Relaxed structures from a DFT study of C on Si's site near the interface of SiO2 on 4H-SiC(1-100)

They can include metastable forms and reference structures, such as a clean host or a free molecule. Learned potentials proposed many of the starting structures, and made any amorphous part.

A periodic cell (C81H4O69Si111, charge -1, net moment 1 μB), relaxed in HSE06:
265
Lattice="12.3112 0 0 0 10.0772 0 -0.1149 0.7693 25.09" pbc="T T T"
Si 7.633 5.176 0.199
Si 4.537 5.294 0.183
C 7.773 7.081 0.205
C 4.618 7.206 0.163
H 3.053 10.042 0.178
Si 1.489 5.308 0.326
C 1.501 7.198 0.25
Si 10.757 5.158 0.369
C 10.751 7.05 0.378
Si 6.105 2.704 1.143
Si 3.038 2.799 1.126
C 6.082 4.59 1.058
C 9.16 4.554 1.138
Si 3.069 7.777 1.141
Si 6.176 7.783 1.065
Si 9.192 2.709 1.232
Si 12.304 2.662 1.163
C -0.001 4.549 1.181
C 3.045 4.693 1.189
Si 9.221 7.769 1.209
Si 12.289 7.774 1.193
C 3.056 9.645 1.201
C 6.177 9.667 1.168
C 9.198 9.665 1.188
C 12.244 9.652 1.2
Si 1.511 0.209 2.043
Si 4.603 0.217 2.031
C 1.54 2.101 2.026
C 4.56 2.116 2.003
Si 7.672 0.203 2.099
Si 10.73 0.2 2.099
C 7.639 2.1 2.067
C 10.751 2.094 2.068
Si 6.117 5.233 2.882
Si 9.185 5.227 2.923
C 6.156 7.132 2.86
C 12.293 7.116 2.946
C 3.063 7.154 2.923
Si 12.29 5.216 2.954
Si 3.054 5.267 2.954
C 9.212 7.122 2.954
Si 1.522 2.722 3.81
Si 4.58 2.726 3.796
Si 7.656 2.722 3.827
Si 10.747 2.719 3.83
C 1.52 4.612 3.838
C 4.593 4.617 3.806
C 7.649 4.611 3.802
C 10.733 4.607 3.812
Si 10.753 7.748 3.841
Si 1.521 7.763 3.828
Si 4.61 7.768 3.794
Si 7.67 7.751 3.822
C 7.674 9.639 3.85
C 10.74 9.636 3.846
C 1.51 9.651 3.813
C 4.603 9.656 3.807
Si 3.053 0.2 4.699
Si 6.13 0.203 4.716
Si 9.21 0.199 4.734
Si 12.286 0.199 4.707
C 3.054 2.098 4.684
C 6.118 2.096 4.685
C 9.202 2.097 4.701
C 12.288 2.097 4.689
Si 1.51 5.244 5.614
Si 4.592 5.247 5.587
Si 7.661 5.246 5.589
Si 10.739 5.243 5.594
C 1.515 7.136 5.603
C 4.599 7.142 5.578
C 7.671 7.136 5.595
C 10.749 7.131 5.604
Si 3.049 2.725 6.455
Si 6.128 2.719 6.457
Si 9.207 2.726 6.475
Si 12.279 2.726 6.462
C 3.056 4.619 6.489
C 6.123 4.609 6.46
C 9.206 4.618 6.475
C 12.271 4.614 6.482
Si -0.028 7.757 6.499
Si 3.052 7.761 6.493
Si 6.135 7.764 6.482
Si 9.217 7.763 6.497
C -0.029 9.642 6.461
C 3.045 9.646 6.47
C 9.221 9.648 6.495
C 6.135 9.65 6.485
C 1.506 2.095 7.305
C 4.589 2.092 7.311
C 7.668 2.095 7.339
C 10.744 2.105 7.344
Si 1.489 10.285 7.352
Si 4.581 10.273 7.355
Si 7.686 10.278 7.373
Si 10.773 10.291 7.375
Si 6.122 5.242 8.233
C 6.143 7.137 8.246
Si 3.038 5.243 8.285
Si 12.261 5.233 8.275
Si 9.224 5.25 8.264
C 12.272 7.124 8.275
C 3.028 7.157 8.285
C 9.24 7.161 8.276
Si 1.482 2.676 9.079
Si 4.588 2.713 9.067
Si 7.671 2.717 9.113
Si 10.758 2.692 9.138
C 1.478 4.573 9.131
C 7.662 4.61 9.082
Si 4.606 7.747 9.147
C 4.557 9.63 9.116
C 7.724 9.65 9.14
C 4.603 4.607 9.152
C 10.737 4.593 9.193
Si 1.454 7.796 9.188
Si 7.689 7.766 9.153
Si 10.782 7.804 9.209
C 1.327 9.725 9.156
C 10.932 9.737 9.178
C -0.022 0.354 9.56
C -0.016 1.882 9.94
C 3.046 2.053 9.882
C 6.109 2.079 9.936
C 9.205 2.093 9.999
Si 2.977 10.24 10.014
Si 6.13 10.271 9.977
Si 9.304 10.295 10.058
Si 7.651 5.237 10.834
Si 1.468 5.217 10.9
C 1.487 7.114 10.944
C 4.656 7.111 10.924
C 7.681 7.135 10.926
Si 4.641 5.219 10.97
Si 10.726 5.244 11.002
C 10.718 7.145 10.986
Si 3.022 2.682 11.585
Si 6.062 2.67 11.695
C 3.028 4.573 11.717
C 6.137 9.677 11.732
Si -0.014 2.599 11.819
Si 9.221 2.676 11.778
C 6.204 4.545 11.835
C 9.12 4.557 11.767
Si 3.086 7.685 11.764
Si 6.172 7.805 11.814
C 3.052 9.552 11.776
C 9.237 9.694 11.835
C -0.044 4.534 11.852
Si -0.053 7.767 11.893
Si 9.186 7.823 11.858
C -0.025 9.514 12.209
C 1.614 2.002 12.605
C 4.506 2.08 12.565
C 7.602 2.116 12.608
Si 4.577 10.264 12.615
Si 7.655 10.326 12.642
C 10.737 2.054 12.676
Si 1.544 10.173 12.732
Si 10.784 10.258 12.857
O 8.69 4.945 13.12
O 3.259 6.903 13.217
O 12.132 6.914 13.302
Si 2.968 5.311 13.423
O 6.383 7.499 13.442
Si 7.152 4.441 13.492
O 8.97 7.568 13.491
Si 0.058 5.346 13.569
H 10.733 2.516 13.671
O 7.315 2.831 13.849
O 2.089 2.555 13.874
H 4.659 9.808 14.015
Si 3.727 2.763 14.089
O 1.548 5.192 14.164
O 7.585 9.723 14.16
O 3.987 4.384 14.302
Si 7.656 8.101 14.309
O 1.968 9.83 14.287
O 10.636 9.974 14.498
O 11.386 4.873 14.768
O 6.632 5.111 14.835
O 4.122 2.062 15.468
Si 1.794 9.032 15.661
O 2.781 7.732 15.768
O 0.243 8.587 15.834
O 7.667 7.821 15.907
Si 11.162 9.424 15.916
Si 11.31 4.569 16.346
Si 6.088 5.14 16.348
O 10.998 2.989 16.499
O 5.07 6.398 16.458
O 9.999 8.59 16.649
Si 3.984 7.518 16.834
Si 4.168 2.817 16.893
O 5.456 3.763 16.91
O 2.26 10.048 16.852
O 11.507 0.52 16.969
O 10.092 5.361 17.039
O 2.934 3.834 17.126
O 0.408 4.857 17.134
O 4.631 9.012 17.101
Si 8.525 8.308 17.228
O 7.394 5.219 17.25
Si 11.696 1.974 17.538
Si 3.607 10.132 17.747
O 0.935 2.376 17.752
O 4.191 1.558 17.919
Si 1.505 3.887 17.85
Si 8.781 5.477 17.978
O 7.806 9.596 17.97
O 3.269 7.104 18.236
O 8.667 7.081 18.318
O 11.047 2.169 18.996
O 8.871 4.332 19.144
O 3.266 9.595 19.241
O 1.761 4.316 19.387
Si 8.026 10.185 19.497
Si 3.361 8.008 19.574
O 9.598 9.796 19.647
O 7.888 1.768 19.787
O 4.829 7.727 20.174
Si 8.547 3.236 20.321
O 11.714 8.186 20.367
O 2.098 7.623 20.479
O 7.013 9.304 20.469
Si 11.271 2.178 20.591
Si 10.68 9.386 20.766
Si 1.193 4.352 20.894
O 11.527 0.657 21.094
O 9.88 2.793 21.134
O 0.177 3.109 21.092
O 0.398 5.761 21.074
Si 0.628 7.366 21.082
Si 6.116 8.063 21.08
O 6.946 6.681 21.269
O 7.773 4.182 21.434
O 2.438 4.169 21.951
O 9.682 8.962 21.956
Si 7.806 5.64 22.176
O 9.245 6.417 22.37
O 5.493 8.364 22.534
O 0.64 7.916 22.588
Si 9.378 7.884 23.083
O 2.945 8.992 23.136
Si 2.748 4.53 23.499
Si 4.484 8.947 23.626
O 7.321 5.467 23.726
Si 1.417 8.81 23.662
O 0.772 10.318 23.7
O 4.978 10.508 23.75
O 4.097 5.439 23.761
O 7.654 0.911 23.874
O 10.498 0.881 23.909
O 1.465 5.44 23.916
O 8.006 8.238 23.919
H 10.696 5.513 24.048
O 10.649 8.121 24.062
Si 6.181 1.13 24.569
Si 11.987 1.05 24.578
Si 9.075 1.219 24.617
O 2.867 3.283 24.568
O -0.088 2.667 24.773
O 5.967 2.737 24.754
O 9.085 2.839 24.821

A periodic cell (C81H4O69Si111, charge -2), relaxed in HSE06:
265
Lattice="12.3112 0 0 0 10.0772 0 -0.1149 0.7693 25.09" pbc="T T T"
Si 7.634 5.178 0.205
Si 4.538 5.297 0.188
C 7.774 7.083 0.207
C 4.619 7.209 0.164
H 3.057 10.043 0.175
Si 1.489 5.311 0.33
C 1.502 7.201 0.252
Si 10.758 5.161 0.374
C 10.752 7.052 0.38
Si 6.106 2.705 1.145
Si 3.038 2.801 1.13
C 6.082 4.592 1.058
C 9.16 4.556 1.138
Si 3.069 7.78 1.148
Si 6.177 7.786 1.071
Si 9.193 2.71 1.235
Si 12.304 2.663 1.167
C 0 4.551 1.182
C 3.046 4.695 1.189
Si 9.222 7.772 1.213
Si 12.289 7.777 1.199
C 3.058 9.648 1.198
C 6.179 9.67 1.166
C 9.199 9.668 1.186
C 12.244 9.655 1.2
Si 1.514 0.21 2.047
Si 4.604 0.218 2.035
C 1.54 2.103 2.024
C 4.562 2.118 2.001
Si 7.673 0.205 2.104
Si 10.73 0.202 2.104
C 7.64 2.102 2.066
C 10.751 2.096 2.067
Si 6.118 5.236 2.887
Si 9.186 5.23 2.929
C 6.157 7.135 2.86
C 12.293 7.119 2.947
C 3.064 7.156 2.924
Si 12.291 5.219 2.96
Si 3.054 5.269 2.959
C 9.213 7.125 2.954
Si 1.521 2.722 3.815
Si 4.58 2.727 3.799
Si 7.657 2.723 3.831
Si 10.748 2.719 3.834
C 1.52 4.613 3.838
C 4.594 4.62 3.805
C 7.649 4.613 3.802
C 10.733 4.608 3.812
Si 1.521 7.768 3.836
Si 4.61 7.773 3.8
Si 7.671 7.756 3.828
Si 10.754 7.752 3.849
C 7.676 9.643 3.848
C 10.739 9.639 3.842
C 1.512 9.654 3.808
C 4.605 9.66 3.805
Si 3.052 0.2 4.71
Si 6.131 0.202 4.721
Si 9.214 0.199 4.748
Si 12.287 0.195 4.712
C 3.056 2.1 4.68
C 6.119 2.098 4.684
C 9.202 2.1 4.697
C 12.289 2.097 4.688
Si 1.512 5.247 5.619
Si 10.738 5.247 5.599
Si 4.592 5.252 5.591
Si 7.663 5.251 5.593
C 1.518 7.135 5.603
C 4.598 7.146 5.579
C 7.673 7.141 5.596
C 10.747 7.13 5.605
C -0.027 9.623 6.44
Si 3.05 2.725 6.455
Si 6.128 2.718 6.461
Si 9.208 2.726 6.476
Si 12.279 2.728 6.47
C 3.059 4.62 6.486
C 6.123 4.61 6.459
C 9.203 4.619 6.472
C 12.271 4.618 6.48
Si -0.028 7.759 6.5
Si 3.048 7.78 6.497
Si 6.136 7.769 6.483
Si 9.222 7.784 6.502
C 3.032 9.659 6.47
C 6.136 9.653 6.488
C 9.239 9.662 6.499
C 1.512 2.106 7.298
C 4.59 2.092 7.309
C 7.668 2.095 7.338
C 10.74 2.118 7.338
Si 10.849 0.234 7.433
Si 1.425 10.301 7.401
Si 4.569 10.27 7.352
Si 7.701 10.275 7.37
Si 6.122 5.241 8.234
C 6.142 7.135 8.246
Si 3.039 5.248 8.282
Si 12.261 5.24 8.276
Si 9.223 5.255 8.261
C 12.271 7.126 8.279
C 3.031 7.155 8.283
C 9.236 7.159 8.274
Si 1.476 2.684 9.068
Si 4.584 2.707 9.066
Si 7.675 2.711 9.112
Si 10.763 2.701 9.128
C 1.483 4.581 9.127
C 7.662 4.606 9.081
Si 4.603 7.749 9.145
C 4.558 9.629 9.117
C 7.721 9.649 9.141
C 4.603 4.603 9.151
C 10.732 4.6 9.19
Si 1.458 7.801 9.193
Si 7.69 7.767 9.151
Si 10.774 7.809 9.214
C 1.355 9.697 9.155
C 10.898 9.705 9.184
C -0.027 0.426 9.276
C -0.017 1.887 9.9
C 3.041 2.045 9.878
C 6.109 2.075 9.935
C 9.209 2.087 9.996
Si 2.967 10.225 10.011
Si 6.129 10.266 9.972
Si 9.311 10.281 10.057
Si 7.653 5.234 10.831
Si 1.466 5.212 10.898
C 4.654 7.106 10.924
C 7.681 7.131 10.928
Si 4.639 5.215 10.966
Si 10.726 5.238 11
C 1.485 7.104 10.951
C 10.717 7.134 10.993
Si 3.018 2.671 11.578
Si 6.061 2.664 11.692
C 3.028 4.564 11.716
C 6.137 9.673 11.732
Si -0.015 2.57 11.791
Si 9.221 2.667 11.772
C -0.045 4.517 11.846
C 6.203 4.541 11.834
C 9.119 4.549 11.765
Si 3.082 7.681 11.764
Si 6.17 7.801 11.81
C 3.056 9.546 11.785
C 9.231 9.691 11.846
Si -0.055 7.762 11.898
Si 9.189 7.82 11.858
C -0.026 9.5 12.241
C 1.613 1.993 12.601
C 4.505 2.075 12.564
C 7.6 2.111 12.608
Si 4.577 10.257 12.615
Si 7.653 10.321 12.643
C 10.736 2.047 12.673
Si 1.541 10.166 12.73
Si 10.783 10.253 12.858
O 8.689 4.94 13.12
O 3.26 6.894 13.22
O 12.126 6.896 13.306
Si 2.966 5.303 13.417
O 6.379 7.494 13.443
Si 7.152 4.435 13.483
O 8.966 7.564 13.497
Si 0.058 5.328 13.556
H 10.742 2.519 13.662
O 2.084 2.551 13.873
O 7.315 2.828 13.851
H 4.67 9.813 14.019
Si 3.722 2.757 14.08
O 1.546 5.182 14.164
O 7.574 9.722 14.166
O 3.983 4.378 14.306
Si 7.652 8.1 14.304
O 1.982 9.84 14.296
O 10.619 9.986 14.513
O 11.389 4.857 14.766
O 6.633 5.106 14.833
O 4.114 2.059 15.467
Si 1.793 9.035 15.656
O 2.777 7.731 15.772
O 0.241 8.593 15.836
O 7.666 7.818 15.908
Si 11.158 9.426 15.915
Si 11.308 4.562 16.339
Si 6.086 5.136 16.34
O 10.994 2.984 16.507
O 5.069 6.396 16.461
O 10.003 8.584 16.66
Si 3.983 7.517 16.83
Si 4.164 2.816 16.886
O 5.451 3.763 16.91
O 2.256 10.042 16.862
O 10.09 5.356 17.037
O 11.503 10.59 16.985
O 2.931 3.832 17.133
O 0.402 4.852 17.14
O 4.632 9.011 17.101
Si 8.524 8.304 17.223
O 7.39 5.212 17.251
Si 11.694 1.97 17.543
Si 3.607 10.131 17.745
O 0.933 2.372 17.759
O 4.191 1.558 17.917
Si 1.501 3.884 17.853
Si 8.778 5.473 17.972
O 7.807 9.592 17.974
O 3.273 7.103 18.237
O 8.663 7.076 18.317
O 11.047 2.173 19.003
O 8.87 4.329 19.142
O 3.275 9.596 19.244
O 1.758 4.314 19.391
Si 8.027 10.183 19.498
Si 3.366 8.009 19.573
O 9.601 9.799 19.651
O 7.888 1.768 19.789
O 4.834 7.725 20.173
Si 8.547 3.237 20.321
O 11.719 8.191 20.368
O 2.102 7.625 20.478
O 7.015 9.305 20.472
Si 11.271 2.182 20.597
Si 10.682 9.388 20.77
Si 1.193 4.355 20.899
O 11.528 0.66 21.097
O 9.878 2.795 21.138
O 0.174 3.115 21.099
O 0.399 5.766 21.075
Si 0.633 7.371 21.085
Si 6.117 8.063 21.084
O 6.946 6.681 21.271
O 7.773 4.185 21.433
O 2.438 4.174 21.954
O 9.684 8.96 21.956
Si 7.808 5.642 22.18
O 9.248 6.419 22.365
O 5.489 8.365 22.534
O 0.645 7.923 22.588
Si 9.38 7.884 23.087
O 2.946 8.998 23.137
Si 2.749 4.536 23.505
Si 4.484 8.95 23.633
O 7.326 5.469 23.728
Si 1.419 8.815 23.67
O 0.771 10.322 23.698
O 4.984 10.511 23.744
O 4.098 5.445 23.76
O 7.656 0.914 23.871
O 10.499 0.885 23.907
O 1.465 5.447 23.916
O 8.006 8.236 23.916
H 10.696 5.52 24.051
O 10.651 8.123 24.062
Si 6.184 1.132 24.572
Si 11.987 1.053 24.583
Si 9.076 1.222 24.62
O 2.868 3.287 24.567
O -0.088 2.67 24.772
O 5.969 2.74 24.751
O 9.085 2.843 24.82
